Relaxed structures: Fd-3m ZrMo2(100) on P4/mmm FeNi(001)

1 cell of ZrMo2(100) on 5 of FeNi(001), with [01-1] along [120]; the film is strained by +4.1% and +4.1% in the plane and −4.0% along its normal. The learned potential PET-MAD placed the film on the substrate, for up to three pairs of terminations. DFT then relaxed up to 6 Å on each side of the interface, with the rest of the substrate held and the rest of the film rigid, and the same atoms of each slab alone.

The interface (20 Fe, 14 Mo, 20 Ni and 7 Zr atoms), relaxed in r2SCAN+rVV10:
61
Lattice="2.4979 4.9959 0 -4.9959 2.4979 0 0 0 40.32" pbc="T T F"
Ni 0 0 7.422
Ni -2.498 2.498 7.422
Ni 0 2.498 7.422
Ni -2.498 4.996 7.422
Ni 0 4.996 7.422
Fe -1.249 1.249 9.19
Fe -3.747 3.747 9.19
Fe -1.249 3.747 9.19
Fe 1.249 3.747 9.19
Fe -1.249 6.245 9.19
Ni 0 0 10.957
Ni -2.498 2.498 10.957
Ni 0 2.498 10.957
Ni -2.498 4.996 10.957
Ni 0 4.996 10.957
Fe -1.249 1.249 12.725
Fe -3.747 3.747 12.725
Fe -1.249 3.747 12.725
Fe 1.249 3.747 12.725
Fe -1.249 6.245 12.725
Ni 0 0 14.493
Ni -2.498 2.498 14.493
Ni 0 2.498 14.493
Ni -2.498 4.996 14.493
Ni 0 4.996 14.493
Fe -1.252 1.249 16.258
Fe -3.753 3.736 16.259
Fe 1.251 3.747 16.257
Fe -1.244 3.757 16.259
Fe -1.249 6.245 16.273
Ni -2.486 2.498 18.014
Ni -0.001 2.498 18.022
Ni -2.512 4.995 18.014
Ni -0.037 0.025 18.062
Ni 0.035 4.971 18.061
Fe -1.25 6.244 19.603
Fe -1.205 3.627 19.749
Fe -3.793 3.867 19.75
Fe -1.279 1.205 19.951
Fe 1.275 3.792 19.954
Mo -3.069 2.498 21.634
Mo -1.935 4.991 21.634
Zr -0.005 2.495 22.311
Mo 0.03 5.621 23.287
Mo -2.54 6.863 23.287
Zr -2.504 3.743 24.228
Mo -0.631 1.248 25.07
Mo 0.618 3.741 25.07
Zr -1.256 6.241 26.016
Mo -1.255 3.118 26.878
Mo -3.753 4.367 26.878
Zr 1.241 4.991 27.788
Mo -3.131 2.49 28.698
Mo -1.882 4.993 28.698
Zr -0.006 2.496 29.564
Mo -0.004 5.613 30.501
Mo -2.502 6.863 30.503
Zr -2.504 3.742 31.367
Mo -0.604 1.298 32.131
Mo 0.582 3.688 32.137
Zr -1.25 6.237 32.866

The strained slab of Fd-3m ZrMo2(100) alone (14 Mo and 7 Zr atoms), relaxed in r2SCAN+rVV10:
21
Lattice="2.4979 4.9959 0 -4.9959 2.4979 0 0 0 25.6" pbc="T T F"
Mo -2.99 2.758 7.153
Mo -2.027 4.718 7.151
Zr -0.009 2.49 7.932
Mo 0.016 5.598 8.797
Mo -2.531 6.872 8.796
Zr -2.507 3.737 9.799
Mo -0.628 1.248 10.599
Mo 0.61 3.727 10.599
Zr -1.258 6.235 11.54
Mo -1.258 3.112 12.423
Mo -3.755 4.361 12.423
Zr 1.239 4.985 13.333
Mo -3.133 2.483 14.243
Mo -1.884 4.987 14.244
Zr -0.008 2.49 15.109
Mo -0.006 5.607 16.046
Mo -2.504 6.856 16.048
Zr -2.506 3.735 16.912
Mo -0.606 1.291 17.676
Mo 0.58 3.681 17.682
Zr -1.252 6.23 18.411

The interface (20 Fe, 14 Mo, 20 Ni and 7 Zr atoms), relaxed in r2SCAN+rVV10:
61
Lattice="2.4979 4.9959 0 -4.9959 2.4979 0 0 0 38.4" pbc="T T F"
Ni 0 0 6.597
Ni -2.498 2.498 6.597
Ni 0 2.498 6.597
Ni -2.498 4.996 6.597
Ni 0 4.996 6.597
Fe -1.249 1.249 8.364
Fe -3.747 3.747 8.364
Fe -1.249 3.747 8.364
Fe 1.249 3.747 8.364
Fe -1.249 6.245 8.364
Ni 0 0 10.132
Ni -2.498 2.498 10.132
Ni 0 2.498 10.132
Ni -2.498 4.996 10.132
Ni 0 4.996 10.132
Fe -1.249 1.249 11.9
Fe -3.747 3.747 11.9
Fe -1.249 3.747 11.9
Fe 1.249 3.747 11.9
Fe -1.249 6.245 11.9
Ni 0 0 13.668
Ni -2.498 2.498 13.668
Ni 0 2.498 13.668
Ni -2.498 4.996 13.668
Ni 0 4.996 13.668
Fe -1.253 1.251 15.442
Fe -3.756 3.737 15.442
Fe -1.259 3.749 15.424
Fe 1.257 3.744 15.423
Fe -1.235 6.25 15.446
Ni -0.03 2.533 17.186
Ni -2.494 4.989 17.171
Ni 0.031 4.965 17.204
Ni 2.487 4.985 17.219
Ni -2.492 2.509 17.256
Fe -3.818 3.899 18.823
Fe -1.244 6.101 18.826
Fe -1.244 1.242 18.998
Fe -1.236 3.749 19.101
Fe 1.306 3.749 19.075
Zr -3.407 2.521 20.765
Mo -0.317 2.496 21.165
Mo 0.783 4.983 21.22
Zr -2.268 5.031 22.063
Mo 0.197 0.654 23.081
Mo -2.247 1.863 23.102
Zr 0.219 3.756 23.913
Mo -2.898 3.764 24.842
Mo -1.669 6.255 24.846
Zr -1.037 1.26 25.721
Mo 1.462 3.134 26.631
Mo -1.036 4.383 26.631
Zr -3.535 2.51 27.546
Mo -0.413 2.505 28.464
Mo 0.838 5.009 28.467
Zr -2.283 5.011 29.333
Mo 0.214 0.642 30.276
Mo -2.268 1.884 30.274
Zr 0.213 3.765 31.087
Mo -2.883 3.808 31.837
Mo -1.69 6.205 31.826

The strained slab of Fd-3m ZrMo2(100) alone (14 Mo and 7 Zr atoms), relaxed in r2SCAN+rVV10:
21
Lattice="2.4979 4.9959 0 -4.9959 2.4979 0 0 0 25.6" pbc="T T F"
Zr -3.53 2.498 7.159
Mo -0.377 2.566 7.959
Mo 0.803 4.928 7.956
Zr -2.283 4.996 8.742
Mo 0.212 0.628 9.548
Mo -2.28 1.874 9.549
Zr 0.216 3.751 10.509
Mo -2.913 3.737 11.4
Mo -1.652 6.26 11.398
Zr -1.035 1.251 12.281
Mo 1.464 3.124 13.191
Mo -1.034 4.373 13.191
Zr -3.533 2.5 14.106
Mo -0.411 2.495 15.024
Mo 0.84 5 15.027
Zr -2.28 5.001 15.893
Mo 0.217 0.632 16.835
Mo -2.266 1.874 16.834
Zr 0.215 3.756 17.647
Mo -2.881 3.798 18.396
Mo -1.688 6.196 18.386

The interface (20 Fe, 14 Mo, 20 Ni and 7 Zr atoms), relaxed in r2SCAN+rVV10:
61
Lattice="2.4979 4.9959 0 -4.9959 2.4979 0 0 0 38.4" pbc="T T F"
Fe -1.249 1.249 6.616
Fe -3.747 3.747 6.616
Fe -1.249 3.747 6.616
Fe 1.249 3.747 6.616
Fe -1.249 6.245 6.616
Ni 0 0 8.384
Ni -2.498 2.498 8.384
Ni 0 2.498 8.384
Ni -2.498 4.996 8.384
Ni 0 4.996 8.384
Fe -1.249 1.249 10.152
Fe -3.747 3.747 10.152
Fe -1.249 3.747 10.152
Fe 1.249 3.747 10.152
Fe -1.249 6.245 10.152
Ni 0 0 11.919
Ni -2.498 2.498 11.919
Ni 0 2.498 11.919
Ni -2.498 4.996 11.919
Ni 0 4.996 11.919
Fe -1.249 1.249 13.687
Fe -3.747 3.747 13.687
Fe -1.249 3.747 13.687
Fe 1.249 3.747 13.687
Fe -1.249 6.245 13.687
Ni -0.004 0.001 15.456
Ni -2.494 2.496 15.457
Ni -0.006 2.497 15.457
Ni -2.498 4.995 15.453
Ni 0.006 4.996 15.456
Fe -1.247 3.728 17.213
Fe -3.771 3.762 17.184
Fe 1.247 3.766 17.211
Fe -1.224 6.226 17.184
Fe -1.249 1.248 17.293
Ni -2.559 2.555 18.956
Ni -2.499 4.995 18.962
Ni -2.436 7.429 18.953
Ni 0.117 2.577 19.069
Ni -0.118 4.919 19.078
Zr -1.23 1.247 20.652
Mo -3.157 3.79 21.087
Mo -1.785 6.193 21.083
Zr 0.03 3.74 22.052
Mo 0.049 0.596 23.014
Mo -2.49 1.887 23.018
Zr -2.468 4.988 23.838
Mo -0.593 2.496 24.772
Mo 0.654 4.978 24.772
Zr -3.717 2.488 25.652
Mo 1.28 3.113 26.562
Mo -1.218 4.362 26.562
Zr -1.219 1.24 27.477
Mo -3.093 3.732 28.395
Mo -1.842 6.237 28.398
Zr 0.034 3.741 29.264
Mo 0.049 0.614 30.205
Mo -2.465 1.87 30.206
Zr -2.467 4.994 31.018
Mo -0.567 2.538 31.768
Mo 0.626 4.935 31.757
